Relaxed structures from a DFT study of an ordered monolayer of the carboxylic acid C9H18O2 (R-COOH → RCOO* + ½ H2, R = octyl) on bare W(110)

They can include metastable forms, forms that only their symmetry keeps from distorting, and reference structures, such as a clean host or a free molecule. Many lattices were held, and may come from another functional. Learned potentials proposed many of the starting structures, and made any amorphous part.

A slab (9 C, 17 H, 2 O and 12 W atoms), relaxed in rev-vdW-DF2 with the first 6 atoms held:
40
Lattice="0.9126 5.1624 0 -3.6504 2.5812 0 0 0 36" pbc="T T F"
W -1.825 1.291 1
W -2.738 3.872 1
W 0 3.872 1
W 0 0 3.235
W -0.913 2.581 3.235
W -1.825 5.162 3.235
W -1.822 1.295 5.5
W -2.742 3.867 5.5
W 0 3.872 5.454
W -1.826 5.162 7.586
W -0.913 2.6 7.754
W -2.738 7.725 7.75
O -0.189 0.198 9.83
O -0.725 2.383 9.851
C -0.45 1.287 10.453
C -0.437 1.241 11.954
H -0.663 4.566 11.99
H -0.494 2.268 12.349
H -3.116 3.393 12.262
H -1.632 6.014 12.312
C -0.658 5.534 12.524
C -0.48 5.311 14.027
H -1.667 3.504 14.144
H 0.5 4.823 14.201
H -1.331 1.128 14.543
H -2.558 4.976 14.552
C -1.579 4.472 14.677
C -1.326 4.206 16.162
H -2.524 2.408 16.287
H -0.348 3.697 16.277
H -3.391 3.881 16.729
H -1.224 5.171 16.696
C -2.414 3.367 16.831
C -2.143 3.08 18.309
H -1.166 2.569 18.405
H -2.44 6.43 18.442
H -2.037 4.035 18.855
H 0.352 5.326 18.923
C -2.323 7.396 18.962
H -2.097 7.183 20.018

A slab (9 C, 17 H, 2 O and 12 W atoms), relaxed in rev-vdW-DF2 with the first 6 atoms held:
40
Lattice="0.9126 5.1624 0 -3.6504 2.5812 0 0 0 36" pbc="T T F"
W -1.825 1.291 1
W -2.738 3.872 1
W 0 3.872 1
W 0 0 3.235
W -0.913 2.581 3.235
W -1.825 5.162 3.235
W -1.825 1.29 5.454
W -2.734 3.877 5.499
W -0.003 3.868 5.499
W -0.001 0 7.585
W -0.914 2.564 7.749
W -1.825 5.181 7.755
O -1.102 2.778 9.83
O -1.647 4.962 9.849
C -1.374 3.864 10.452
C -1.332 3.845 11.952
H -2.82 6.633 12.001
H -1.394 2.793 12.275
H -2.216 4.378 12.346
H -0.046 5.565 12.284
C -0.049 4.483 12.516
C 0.048 4.243 14.024
H -2.364 1.858 14.174
H 0.017 3.151 14.211
H -0.854 4.653 14.52
H -3.249 3.339 14.564
C -2.355 7.4 14.69
C -2.269 7.051 16.176
H -1.032 2.093 16.34
H -2.286 5.949 16.289
H 0.474 4.837 16.694
H -1.929 3.549 16.782
C -1.939 2.444 16.871
C -1.842 2.054 18.347
H -0.927 6.112 18.428
H 0.32 2.284 18.535
H -2.752 2.393 18.875
C -0.602 2.623 19.035
H -0.605 3.726 19.005
H -0.544 2.317 20.091

A slab (9 C, 17 H, 2 O and 12 W atoms), relaxed in rev-vdW-DF2 with the first 6 atoms held:
40
Lattice="0.9126 5.1624 0 -3.6504 2.5812 0 0 0 36" pbc="T T F"
W -1.825 1.291 1
W -2.738 3.872 1
W 0 3.872 1
W 0 0 3.235
W -0.913 2.581 3.235
W -1.825 5.162 3.235
W -1.822 1.295 5.499
W -2.741 3.868 5.499
W 0 3.872 5.453
W -1.824 5.164 7.585
W -0.911 2.601 7.751
W -2.739 7.728 7.755
O -0.178 0.206 9.847
O -0.724 2.388 9.835
C -0.447 1.3 10.454
C -0.41 1.329 11.957
H -0.886 2.265 12.289
H -2.995 3.965 12.258
H 0.33 4.356 12.26
H -1.21 5.228 12.312
C -0.15 5.28 12.627
C -0.063 5.373 14.15
H -1.377 1.189 14.478
H -3.562 2.781 14.457
H -0.435 3.279 14.571
H -1.881 4.303 14.606
C -0.812 4.269 14.893
C -0.695 4.388 16.414
H 0.361 4.243 16.713
H -0.96 5.419 16.717
H -1.359 2.375 16.854
H -2.643 3.593 16.906
C -1.585 3.409 17.178
C -1.429 3.507 18.697
H -0.386 3.266 18.973
H -1.593 4.555 19.009
H -3.44 2.85 19.229
H -1.323 6.704 19.184
C -2.391 2.598 19.458
H -2.256 2.683 20.547

A slab (18 C, 34 H, 4 O and 28 W atoms), relaxed in rev-vdW-DF2 with the first 14 atoms held:
84
Lattice="0 7.7436 0 -6.3882 2.5812 0 0 0 36" pbc="T T F"
W -1.825 1.291 1
W -5.476 3.872 1
W -2.738 3.872 1
W 0 3.872 1
W -3.65 6.453 1
W -0.913 6.453 1
W -4.563 9.034 1
W 0 0 3.235
W -3.65 2.581 3.235
W -0.913 2.581 3.235
W -4.563 5.162 3.235
W -1.825 5.162 3.235
W -5.476 7.744 3.235
W -2.738 7.744 3.235
W -1.832 1.285 5.524
W -2.743 3.848 5.467
W -5.469 3.879 5.454
W -6.386 6.466 5.48
W -3.654 6.465 5.485
W -0.913 6.461 5.518
W -4.571 9.033 5.511
W -1.896 5.135 7.609
W -4.577 5.16 7.602
W -6.32 2.621 7.722
W -0.875 2.575 7.694
W -5.487 7.694 7.722
W -2.765 7.721 7.729
W -3.624 2.597 7.775
O -0.63 5.34 9.298
O -1.337 7.575 9.366
C -0.304 6.664 9.627
O -1.071 2.7 9.755
O -3.309 2.691 9.874
C -2.158 2.791 10.427
H -4.294 8.205 10.679
C -6.114 9.329 11.023
H -5.605 2.555 11.15
H -5.682 7.211 11.14
C -5.172 8.168 11.353
H -0.588 6.729 11.724
H -0.115 2.067 11.912
C -2.022 3.054 11.902
H -1.637 4.088 12.009
H -1.456 1.041 12.424
H -3.014 3.017 12.378
H -2.926 6.996 12.445
C -1.035 2.058 12.523
C -4.707 8.172 12.808
H -4.321 6.045 12.963
H -4.189 9.121 13.041
C -3.786 6.998 13.145
H -5.591 8.144 13.479
H -5.181 3.833 13.809
C -0.666 2.31 13.981
H -0.216 3.315 14.089
H -0.147 0.242 14.316
H -1.472 5.889 14.279
C -6.074 3.82 14.466
H -1.573 2.307 14.617
C -3.28 7.041 14.587
H -2.858 4.926 14.808
H -2.761 8.005 14.76
C -2.344 5.894 14.965
H -4.147 7.044 15.277
H -3.784 2.83 15.667
C -5.625 3.939 15.92
H -5.128 4.915 16.084
H -5.174 9.578 16.105
H -0.011 4.842 16.157
C -4.682 2.803 16.318
C -1.852 5.986 16.411
H -0.122 1.351 16.585
H -1.351 6.961 16.559
H -1.392 3.872 16.711
C -0.903 4.855 16.806
H -2.726 5.992 17.089
H -2.416 1.668 17.514
C -4.244 2.83 17.781
H -0.558 4.958 17.847
H -3.733 3.787 17.995
H -3.832 8.439 17.966
C -3.326 1.66 18.137
H -5.141 2.81 18.428
H -3.01 1.693 19.191

A slab (18 C, 34 H, 4 O and 28 W atoms), relaxed in rev-vdW-DF2 with the first 14 atoms held:
84
Lattice="0 7.7436 0 -6.3882 2.5812 0 0 0 36" pbc="T T F"
W -1.825 1.291 1
W -5.476 3.872 1
W -2.738 3.872 1
W 0 3.872 1
W -3.65 6.453 1
W -0.913 6.453 1
W -4.563 9.034 1
W 0 0 3.235
W -3.65 2.581 3.235
W -0.913 2.581 3.235
W -4.563 5.162 3.235
W -1.825 5.162 3.235
W -5.476 7.744 3.235
W -2.738 7.744 3.235
W -1.835 1.296 5.521
W -2.733 3.85 5.477
W -5.474 3.874 5.486
W -0.008 3.889 5.468
W -3.637 6.446 5.492
W -0.91 6.466 5.503
W -4.57 9.032 5.482
W -4.588 5.179 7.595
W -0.883 2.613 7.721
W -1.847 5.118 7.739
W -5.468 7.756 7.658
W -2.78 7.768 7.68
W -6.369 10.308 7.72
W -3.68 2.602 7.768
O -1.345 7.642 9.36
C -0.858 6.324 9.613
O -1.879 5.421 9.73
O -1.124 2.635 9.771
O -3.362 2.584 9.859
H -5.185 7.125 9.962
C -2.219 2.623 10.437
H -5.485 9.663 10.589
C -6.239 8.874 10.747
C -5.576 7.516 10.94
H -6.337 6.778 11.236
H -3.49 7.825 11.413
H -0.408 6.553 11.669
H -0.142 1.781 11.883
C -2.12 2.637 11.937
H -4.118 5.381 11.898
C -4.417 7.531 11.939
H -1.436 0.608 12.08
H -1.811 3.657 12.239
C -1.095 1.602 12.412
H -3.119 2.455 12.363
C -4.213 6.191 12.648
H -4.601 8.309 12.708
H -2.077 6.089 12.967
H -5.123 5.968 13.238
C -2.996 6.189 13.577
H -5.275 3.267 13.683
C -0.843 1.564 13.917
H -0.19 7.256 13.869
H -2.923 7.173 14.081
H -3.184 4.112 14.195
H -0.487 2.55 14.272
C -6.204 3.062 14.25
H -1.788 1.364 14.458
C -3.015 5.104 14.654
H -0.881 4.819 14.82
H -3.88 5.28 15.323
H -3.93 1.976 15.442
C -1.732 5.071 15.484
H -5.278 8.578 15.457
C -5.865 2.896 15.729
H -1.529 6.088 15.863
C -4.885 9.487 15.954
H -5.441 3.835 16.133
H -1.966 3.065 16.322
H -0.403 7.872 16.305
C -1.778 4.097 16.66
H -4.035 7.085 17.106
H -2.666 8.221 17.115
H -0.829 4.096 17.221
H -2.582 4.369 17.364
C -4.607 9.167 17.422
C -3.637 7.996 17.587
H -4.202 2.319 17.925
H -5.562 8.934 17.928
H -3.449 7.764 18.646

A slab (18 C, 34 H, 4 O and 28 W atoms), relaxed in rev-vdW-DF2 with the first 14 atoms held:
84
Lattice="0 7.7436 0 -6.3882 2.5812 0 0 0 36" pbc="T T F"
W -1.825 1.291 1
W -5.476 3.872 1
W -2.738 3.872 1
W 0 3.872 1
W -3.65 6.453 1
W -0.913 6.453 1
W -4.563 9.034 1
W 0 0 3.235
W -3.65 2.581 3.235
W -0.913 2.581 3.235
W -4.563 5.162 3.235
W -1.825 5.162 3.235
W -5.476 7.744 3.235
W -2.738 7.744 3.235
W -1.825 1.287 5.504
W -5.477 3.875 5.496
W -2.722 3.86 5.487
W -6.382 6.441 5.464
W -3.662 6.465 5.477
W -0.896 6.45 5.499
W -4.583 9.047 5.5
W -4.565 5.181 7.622
W -1.843 5.172 7.591
W -2.748 7.721 7.615
W -3.645 2.598 7.737
W -5.475 7.722 7.745
W -0.025 0.01 7.793
W -0.878 2.572 7.754
O -1.165 2.82 9.806
O -5.645 7.93 9.806
O -3.392 2.534 9.855
O -6.28 10.08 9.878
C -2.272 2.735 10.445
C -5.902 9.002 10.458
H -3.824 7.994 11.805
C -2.211 2.929 11.936
H -0.197 2.169 11.987
C -5.751 8.954 11.954
H -1.974 3.998 12.112
H -5.144 6.884 12.15
H -5.456 2.217 12.292
H -3.204 2.739 12.373
H -0.362 6.181 12.4
C -4.749 7.884 12.402
H -1.42 0.988 12.454
C -1.127 2.049 12.569
H -2.495 6.978 13.639
C -4.405 7.959 13.889
C -0.855 2.351 14.042
H -5.283 4.03 13.985
H -0.511 3.398 14.148
H -4.013 8.967 14.128
H -3.795 5.895 14.154
C -3.374 6.909 14.311
H -0.177 0.359 14.522
H -5.323 7.841 14.499
H -1.791 2.274 14.631
C -6.195 3.979 14.615
H -0.999 6.075 15.487
C -2.91 7.055 15.76
H -3.871 3.285 15.93
H -2.495 8.071 15.908
C -5.807 4.239 16.068
H -2.283 5.001 16.055
H -5.412 5.268 16.172
C -1.865 6.02 16.177
H -3.783 6.986 16.438
H -5.169 2.209 16.454
C -4.771 3.235 16.576
H -0.322 1.612 16.708
H -5.832 7.797 17.349
C -1.372 6.199 17.614
H -0.958 7.218 17.729
H -2.425 2.442 17.864
C -4.355 3.444 18.031
H -0.725 4.142 17.952
C -0.321 5.166 18.017
H -3.947 4.465 18.15
H -2.234 6.144 18.305
H -3.735 9.137 18.447
C -3.326 2.416 18.5
H -5.251 3.397 18.678
H -6.354 7.904 19.047
H -3.008 2.598 19.538

A slab (9 C, 17 H, 2 O and 16 W atoms), relaxed in rev-vdW-DF2 with the first 8 atoms held:
44
Lattice="-5.4756 0 0 -0.9126 -5.1624 0 0 0 36" pbc="T T F"
W -5.476 -3.872 1
W -2.738 -3.872 1
W -3.65 -1.291 1
W -0.913 -1.291 1
W -4.563 -2.581 3.235
W -1.825 -2.581 3.235
W -2.738 0 3.235
W 0 0 3.235
W -5.478 -3.875 5.504
W -2.741 -3.863 5.511
W -3.63 -1.283 5.463
W -0.911 -1.303 5.481
W -1.817 -2.581 7.707
W -4.536 -2.541 7.699
W -2.782 -0.05 7.69
W -0.066 -0.034 7.664
O -4.292 -3.956 9.341
O -1.183 -3.881 9.367
C -5.449 -3.203 9.617
H -1.088 -0.809 10.444
C -5.392 -2.545 10.973
H -4.418 -2.028 11.047
H -2.022 -2.091 11.229
C -1.05 -1.562 11.253
H -5.389 -3.355 11.733
H -2.726 -4.163 11.988
C -0.872 -0.846 12.591
H -5.328 -0.414 12.634
C -2.802 -4.891 12.818
H -2.916 -0.144 12.762
H -0.926 -1.577 13.42
H -3.473 -2.276 13.605
C -2.61 -4.182 14.159
H -1.574 -3.794 14.219
H -4.628 -3.411 14.312
C -3.589 -3.035 14.402
H -2.702 -4.92 14.98
H -4.268 -0.436 15.232
C -3.411 -2.37 15.768
H -2.37 -2.007 15.859
H -5.428 -1.565 15.963
C -4.383 -1.215 16.003
H -3.537 -3.132 16.559
H -4.227 -0.742 16.986

A slab (9 C, 17 H, 2 O and 16 W atoms), relaxed in rev-vdW-DF2 with the first 8 atoms held:
44
Lattice="3.6504 5.1624 0 -3.6504 2.5812 0 0 0 36" pbc="T T F"
W -1.825 1.291 1
W 0.913 1.291 1
W 0 3.872 1
W 2.738 3.872 1
W 0 0 3.235
W -0.913 2.581 3.235
W 1.825 2.581 3.235
W 0.913 5.162 3.235
W 0.909 1.289 5.425
W 0.001 3.882 5.506
W 2.735 3.871 5.532
W 1.819 6.452 5.51
W -0.93 2.606 7.605
W -1.848 5.104 7.644
W -0.008 0.037 7.682
W 0.882 5.113 7.881
O 1.492 3.699 9.437
O 0.172 6.599 9.439
C 2.562 4.57 9.658
H -0.945 2.178 10.237
H 0.529 1.473 10.933
C 2.436 5.317 10.967
C -0.567 1.532 11.065
H 1.36 5.414 11.176
H 2.859 4.653 11.748
H -0.62 4.246 11.848
C -0.927 2.175 12.405
H -2.03 2.248 12.477
H 0.786 3.477 12.603
C -0.317 3.55 12.657
H -0.619 1.491 13.222
H -0.378 6.205 13.593
C -0.733 4.111 14.018
H -1.837 4.203 14.052
H 0.997 5.375 14.333
C -0.107 5.459 14.367
H -0.469 3.377 14.805
H -0.225 0.363 15.333
C -0.536 5.985 15.738
H 2.01 3.468 15.771
H -2.477 2.138 16.078
C 0.071 7.346 16.076
H -0.251 5.248 16.512
H 3.397 5.121 17.066

A slab (9 C, 17 H, 2 O and 16 W atoms), relaxed in rev-vdW-DF2 with the first 8 atoms held:
44
Lattice="-5.4756 0 0 -0.9126 -5.1624 0 0 0 36" pbc="T T F"
W -5.476 -3.872 1
W -2.738 -3.872 1
W -3.65 -1.291 1
W -0.913 -1.291 1
W -4.563 -2.581 3.235
W -1.825 -2.581 3.235
W -2.738 0 3.235
W 0 0 3.235
W -5.473 -3.88 5.512
W -2.736 -3.868 5.504
W -3.671 -1.299 5.463
W -0.914 -1.278 5.481
W -0.923 -5.161 7.705
W -4.519 -2.532 7.69
W -1.76 -2.547 7.664
W -2.767 -0.041 7.697
O -3.927 -3.789 9.341
O -1.561 -3.866 9.366
C -2.772 -4.543 9.617
H -0.764 -1.783 10.425
C -1.914 -0.04 10.972
H -2.894 -0.545 11.051
C -0.791 -1.038 11.241
H -5.289 -0.52 11.218
H -2.815 -4.394 11.733
H -5.526 -3.617 11.953
H -1.995 -2.19 12.612
C -0.972 -1.766 12.571
H -4.409 -2.486 12.723
C -5.439 -2.893 12.785
H -0.912 -1.044 13.409
H -3.879 -0.359 13.568
C -5.627 -3.603 14.126
H -1.192 -3.981 14.193
H -3.617 -4.397 14.261
C -4.659 -4.761 14.362
H -5.523 -2.868 14.947
H -3.085 -2.204 15.201
C -3.918 -0.256 15.732
H -4.962 -0.607 15.835
H -1.908 -1.081 15.914
C -2.956 -1.42 15.966
H -4.689 -4.654 16.519
H -3.109 -1.884 16.953
